Relaxed point defects in V4C (I41/amd)

Each is one defect in a periodic cell, named by the atoms that it adds and removes. Nearby atoms may have rearranged, and its site needn't be the most stable one. Unless it was free, the lattice is the bulk crystal's, which may come from another functional.

One interstitial H atom (C8HV32), relaxed in r2SCAN with the lattice free:
41
Lattice="13.1327 0 0 -19.6991 -0.0046 -5.48 19.6991 6.571 0.0056" pbc="T T T"
V -1.961 4.937 -5.286
V 1.995 4.937 -5.292
V 4.604 4.93 -5.289
V 8.563 4.908 -5.283
C 0.018 4.916 -4.801
C 6.582 4.929 -4.816
V -13.105 0.332 -4.347
V -6.558 0.33 -4.328
V -6.552 2.947 -4.338
V 0.006 2.937 -4.333
V -9.843 0.336 -3.922
V -3.262 0.335 -3.928
V 3.323 2.947 -3.925
V -3.252 2.953 -3.922
C 3.304 4.927 -3.442
C 9.861 4.928 -3.439
V 14.463 4.795 -2.965
V 5.275 4.933 -2.963
V 7.887 4.927 -2.968
V 11.829 4.917 -2.959
H -5.57 -0.002 -2.76
V -1.291 1.633 -2.551
V 5.263 1.65 -2.555
V 1.321 1.64 -2.546
V 7.897 1.771 -2.548
C 3.295 1.638 -2.075
C 9.87 1.639 -2.072
V 9.89 3.619 -1.589
V 16.448 3.613 -1.592
V 16.437 6.231 -1.586
V 22.988 6.231 -1.592
V 13.147 3.62 -1.176
V 19.706 3.63 -1.181
V 19.727 6.235 -1.166
V 26.274 6.237 -1.186
C 13.148 1.638 -0.698
C 6.584 1.651 -0.713
V 4.605 1.63 -0.228
V 8.561 1.629 -0.222
V 11.171 1.636 -0.225
V 15.129 1.659 -0.231

One interstitial N atom (C16NV64), relaxed in r2SCAN with the lattice free:
81
Lattice="6.5618 -6.548 5.5433 6.5618 6.5269 5.5179 -6.5618 6.5268 5.5179" pbc="T T T"
V 0.021 0.337 1.165
V -1.294 1.643 2.964
V 1.309 1.621 2.968
C 3.282 1.625 3.428
V -3.279 3.63 3.699
V 3.282 -0.329 3.947
V 3.282 3.596 3.913
V 3.282 -2.948 4.055
V 0.049 3.609 4.348
C 0.006 1.634 4.815
V 1.983 1.622 5.304
V 4.582 1.622 5.304
N -3.279 3.264 5.52
V 1.96 -1.606 5.734
V 4.604 -1.606 5.734
V -4.594 4.785 5.722
V -1.965 4.785 5.722
V 1.983 4.905 5.737
V 4.582 4.905 5.737
C 6.578 -1.638 6.212
C 0.006 4.893 6.226
C 6.558 4.893 6.226
V 6.574 -3.61 6.703
V -0.007 0.338 6.692
V 6.572 0.338 6.692
V 0.049 2.919 6.693
V 6.516 2.919 6.693
V -0.019 6.864 6.683
V 3.282 0.357 7.121
V 3.282 2.931 7.127
V -3.279 6.815 7.09
V 3.282 6.856 7.094
C 3.282 -1.607 7.52
C 3.282 4.902 7.613
C -3.279 4.878 7.738
V 5.259 -1.633 8.059
V 7.868 -1.639 8.073
V -1.294 4.885 8.077
V 1.309 4.906 8.072
V 5.255 4.906 8.072
V 7.859 4.885 8.077
V -1.303 1.612 8.525
V 1.306 1.619 8.511
V 5.258 1.619 8.511
V 7.868 1.612 8.525
V -1.306 8.148 8.486
V 1.297 8.169 8.482
C 3.282 8.176 8.821
C 3.282 1.629 8.987
C 9.844 1.586 9.064
V 9.844 -0.378 9.463
V 3.282 -0.349 9.452
V 3.282 3.611 9.451
V 3.282 6.239 9.468
V 6.555 -0.359 9.892
V 0.013 3.589 9.881
V 6.552 3.589 9.881
V 0.021 6.19 9.876
V 6.543 6.19 9.876
V -0.046 10.135 9.865
C -0.003 8.161 10.333
C 0.016 1.617 10.372
C 6.549 1.617 10.372
V 1.988 1.614 10.843
V 4.577 1.614 10.843
V 1.968 8.269 10.836
V 4.596 8.269 10.836
V 8.522 1.585 10.85
V 11.166 1.585 10.85
V 1.988 4.892 11.259
V 4.577 4.892 11.259
C 6.549 4.889 11.73
V 6.552 2.917 12.221
V 9.844 2.927 12.529
V 3.282 6.855 12.65
V 3.282 2.895 12.651
V 3.282 9.425 12.859
C 3.282 4.878 13.114
V 5.258 4.888 13.591
V 7.868 4.894 13.577
V 6.572 6.168 15.41

One interstitial O atom (C16OV64), relaxed in r2SCAN with the lattice free:
81
Lattice="6.5152 -6.5498 5.5111 6.5381 6.5728 5.5116 -6.5425 6.5498 5.5447" pbc="T T T"
V 0.089 0.316 1.172
V -1.31 1.631 2.991
V 1.237 1.645 3.208
C 3.239 1.643 3.573
V 3.266 -2.945 3.922
V 3.256 -0.344 3.918
V -3.281 3.609 3.928
V 3.253 3.63 3.919
V -0.025 3.612 4.377
C -0.052 1.637 4.925
V 4.564 1.651 5.305
V 1.943 1.632 5.408
V 1.952 -1.653 5.728
V 4.552 -1.643 5.72
V -4.569 4.855 5.746
V -1.983 4.935 5.744
V 1.964 4.921 5.728
V 4.564 4.947 5.722
C 6.522 -1.625 6.185
C -0.007 4.93 6.225
C 6.535 4.925 6.188
V 6.609 -3.587 6.682
V -0.058 0.314 6.706
V 6.512 0.35 6.667
V 6.53 2.948 6.668
V -0.04 2.958 6.706
V -0.012 6.902 6.693
V 3.285 0.322 7.094
V 3.303 2.966 7.094
V -3.364 6.867 7.118
V 3.263 6.91 7.107
C 3.251 -1.65 7.575
C -3.277 4.906 7.615
C 3.264 4.937 7.576
V 5.227 -1.655 8.056
V 7.814 -1.574 8.054
V -1.307 4.923 8.08
V 1.293 4.933 8.072
V 5.24 4.937 8.058
V 7.828 4.89 8.055
V 1.302 1.648 8.392
V -1.319 1.629 8.495
V 5.26 1.642 8.482
V 7.831 1.658 8.491
V -1.359 8.191 8.481
V 1.27 8.208 8.497
C 3.297 1.643 8.875
C 9.804 1.654 8.972
C 3.252 8.205 8.961
V 3.27 -0.332 9.423
V 9.809 -0.32 9.431
V 3.261 3.618 9.425
V 3.264 6.228 9.44
V 6.526 -0.329 9.872
V -0.012 3.624 9.882
V 6.519 3.625 9.872
V -0.021 6.226 9.878
V 6.521 6.235 9.886
V -0.027 10.173 9.881
C 0.005 1.637 10.227
C -0.021 8.199 10.339
C 6.531 1.648 10.35
V 2.008 1.635 10.592
V 4.555 1.649 10.809
V 8.512 1.644 10.814
V 11.142 1.662 10.83
V 1.952 8.195 10.82
V 4.523 8.211 10.829
V 4.543 4.916 11.254
V 1.955 4.963 11.256
C 6.519 4.916 11.735
V 6.52 2.943 12.204
O 1.609 1.64 12.428
V 3.156 2.965 12.628
V 9.795 2.951 12.618
V 3.253 6.905 12.644
V 3.271 9.503 12.644
C 3.248 4.928 13.124
V 5.218 4.906 13.59
V 7.819 4.932 13.583
V 6.53 6.223 15.393

One interstitial B atom (BC16V64), relaxed in r2SCAN with the lattice free:
81
Lattice="-6.5566 6.5766 -5.4674 -6.5566 -6.5766 5.4675 -6.5566 6.6078 5.5051" pbc="T T T"
V -5.258 4.589 -2.992
V -7.868 4.958 -2.952
C -9.843 8.224 -2.053
V -9.799 3.624 -1.577
V -9.857 6.245 -1.572
V -6.557 6.276 -1.171
V -6.575 3.625 -1.143
C -6.556 1.645 -0.691
V -8.532 1.612 -0.204
V -1.974 1.625 -0.218
V -11.127 1.688 -0.227
V -4.577 1.673 -0.223
V -8.547 8.222 -0.203
V -11.148 8.253 -0.202
V -11.134 4.909 0.216
V -8.531 4.957 0.211
C -13.113 4.937 0.684
C -6.551 4.948 0.682
C -13.132 11.496 0.674
V -13.131 2.957 1.137
V -13.232 9.502 1.135
V -13.114 0.305 1.164
V -6.542 0.344 1.151
V -6.6 2.958 1.167
V -13.087 6.915 1.168
V -9.989 0.319 1.579
V -3.3 0.337 1.565
V -9.801 2.985 1.573
V -3.242 2.958 1.57
V -9.849 6.928 1.583
V -9.767 9.505 1.583
C -9.817 -1.71 2.009
C -3.286 -1.643 2.046
C -9.823 4.961 2.064
V -5.26 -1.652 2.525
V -7.869 -1.609 2.517
V -5.251 4.915 2.529
V -14.411 4.957 2.528
V -11.801 4.963 2.534
V -7.845 5.008 2.531
B -11.789 0.003 2.73
V -14.424 1.624 2.945
V -7.869 1.614 2.943
V -5.26 1.657 2.936
V -11.815 1.993 2.985
V -14.411 8.233 2.97
V -11.801 8.226 2.964
C -16.384 8.249 3.439
C -9.823 8.229 3.435
C -9.817 1.715 3.451
V -9.801 -2.98 3.887
V -9.989 -0.314 3.882
V -16.377 3.624 3.898
V -9.767 3.685 3.916
V -16.413 6.258 3.904
V -9.849 6.261 3.916
V -6.6 -2.953 4.294
V -6.542 -0.339 4.31
V -6.561 3.623 4.304
V -13.087 6.275 4.33
V -6.507 6.257 4.327
V -13.232 3.687 4.363
C -6.551 -4.942 4.779
C -6.565 1.637 4.769
C -13.132 1.694 4.824
V -8.54 1.625 5.271
V -11.154 1.707 5.294
V -11.127 -1.683 5.688
V -8.532 -1.607 5.664
V -17.711 4.905 5.671
V -11.148 4.937 5.701
V -15.097 4.988 5.695
V -8.547 4.967 5.701
C -13.121 4.976 6.197
V -13.063 0.356 6.638
V -13.118 2.99 6.662
V -9.857 0.355 7.062
V -9.82 2.989 7.068
C -9.827 -1.636 7.527
V -14.402 1.605 8.434
V -11.807 1.698 8.436

One interstitial F atom (C16FV64), relaxed in r2SCAN with the lattice free:
81
Lattice="6.6811 -6.6733 5.4624 6.4944 6.4996 5.478 -6.49 -6.4866 5.457" pbc="T T T"
V 1.332 -1.706 2.516
V -1.297 -1.57 2.514
C 3.261 1.611 3.411
V 3.369 -2.99 3.858
V 3.231 -0.38 3.885
V 0.098 -2.952 4.292
V -0.034 -0.334 4.29
C 0.071 -4.934 4.77
V -1.915 -4.972 5.237
V 4.661 -5.039 5.236
V 2.053 -4.902 5.232
V -4.535 -4.803 5.236
V 4.558 1.494 5.245
V 1.966 1.69 5.251
V 4.618 -1.782 5.661
V 2.006 -1.618 5.661
C 6.601 -1.749 6.136
C 0.019 -1.642 6.127
C 6.508 4.838 6.166
V 6.718 -6.331 6.612
V 0.155 -6.241 6.609
V 6.573 -3.722 6.613
V -0.001 -3.624 6.603
V 6.626 0.225 6.62
V 6.314 2.833 6.671
V 3.433 -6.282 7.007
V -3.083 -6.162 7.041
V 3.285 -3.666 7.046
V -3.317 -3.572 7.016
V 3.343 0.298 7.025
V 3.186 2.922 7.031
C 3.406 -8.271 7.485
C -3.166 -8.152 7.481
C 3.315 -1.689 7.503
V 1.427 -8.309 7.973
V -1.184 -8.153 7.969
V 7.918 -1.834 7.984
V 1.33 -1.7 7.964
V -1.287 -1.581 7.982
V 5.302 -1.649 7.98
V 7.963 -5.102 8.391
V 1.372 -4.996 8.374
V 5.349 -4.943 8.395
V -1.24 -4.834 8.391
V 7.872 1.49 8.398
V 5.252 1.656 8.401
C 3.362 -5.001 8.867
C 9.857 1.531 8.865
C 3.263 1.617 8.869
V 3.482 -9.582 9.34
V 3.369 -6.984 9.334
V 9.988 -3.084 9.343
V 9.841 -0.46 9.345
V 3.246 -0.368 9.334
V 3.434 -2.995 9.356
V 0.015 -6.928 9.742
V 0.203 -9.533 9.752
V 6.686 -3.034 9.758
V -0.011 -2.941 9.759
V 6.555 -0.412 9.762
V -0.063 -0.312 9.765
C 0.16 -11.51 10.231
C 6.679 -5.023 10.226
C 0.051 -4.941 10.226
V 2.066 -5.242 10.689
V 4.716 -5.102 10.704
F 2.082 -3.277 10.881
V 4.719 -8.341 11.121
V 2.094 -8.207 11.128
V 11.203 -1.842 11.125
V 4.689 -1.686 11.115
V 8.602 -1.705 11.125
V 2.037 -1.311 11.146
C 6.642 -1.726 11.616
V 6.742 -6.336 12.078
V 6.58 -3.715 12.073
V 3.417 -6.278 12.491
V 3.369 -3.649 12.473
C 3.41 -8.266 12.961
V 7.965 -5.08 13.861
V 5.354 -4.939 13.854

One interstitial He atom (C16HeV64), relaxed in r2SCAN with the lattice free:
81
Lattice="-6.4847 -6.4844 -5.4744 -6.4853 -6.485 5.4761 -6.6669 6.6663 5.4751" pbc="T T T"
V -6.455 -6.157 -4.313
V -5.208 -4.936 -2.527
V -7.815 -4.788 -2.53
C -9.8 -4.807 -2.078
V -9.696 -9.394 -1.58
V -9.809 -6.79 -1.582
V -3.188 -2.917 -1.582
V -9.749 -2.823 -1.605
V -6.47 -2.87 -1.163
C -6.509 -4.853 -0.684
V -11.099 -4.977 -0.242
V -8.485 -4.871 -0.223
V -8.448 -8.17 0.206
V -11.069 -8.017 0.209
V -1.969 -1.669 0.204
V -8.528 -1.578 0.19
V -4.58 -1.549 0.201
V -11.134 -1.245 0.186
C -13.048 -8.056 0.683
He -11.144 -3.461 0.683
C -6.553 -1.563 0.684
C -13.125 -1.486 0.684
V -13.062 -10.03 1.166
V -6.438 -6.163 1.161
V -13.032 -6.082 1.177
V -13.365 -3.476 1.182
V -6.592 -3.542 1.158
V -6.544 0.41 1.166
V -9.741 -6.126 1.59
V -9.632 -3.512 1.609
V -3.27 0.376 1.565
V -9.795 0.473 1.585
C -3.283 -1.605 2.039
C -9.851 -1.511 2.043
C -9.758 -8.101 2.052
V -11.741 -8.141 2.53
V -14.352 -7.986 2.528
V -5.259 -1.632 2.53
V -11.831 -1.545 2.527
V -7.867 -1.485 2.534
V -14.455 -1.382 2.527
V -5.217 -4.915 2.947
V -7.82 -4.803 2.949
V -5.301 1.7 2.949
V -7.91 1.803 2.947
V -11.788 -4.858 2.971
V -14.404 -4.674 2.961
C -9.803 -4.81 3.445
C -16.391 -4.705 3.422
C -9.897 1.771 3.421
V -9.824 -6.795 3.897
V -16.422 -6.692 3.883
V -9.828 -2.825 3.893
V -9.929 -0.216 3.895
V -13.11 -6.744 4.315
V -6.494 -2.867 4.312
V -13.068 -2.787 4.311
V -6.641 -0.259 4.307
V -13.196 -0.171 4.312
V -6.582 3.705 4.314
C -13.101 -4.766 4.805
C -6.521 -4.843 4.804
C -6.615 1.726 4.799
V -8.503 -4.855 5.277
V -15.08 -4.797 5.271
V -11.121 -4.753 5.268
V -17.692 -4.64 5.265
V -8.599 1.668 5.257
V -11.2 1.854 5.264
V -8.536 -1.581 5.675
V -11.154 -1.454 5.681
C -13.133 -1.478 6.159
V -13.158 -3.457 6.637
V -9.815 0.468 7.047
V -9.857 -3.491 7.05
V -16.465 -3.411 7.053
V -9.971 3.081 7.052
C -9.844 -1.511 7.512
V -11.824 -1.545 8.006
V -14.44 -1.414 8.005
V -13.229 -0.156 9.79
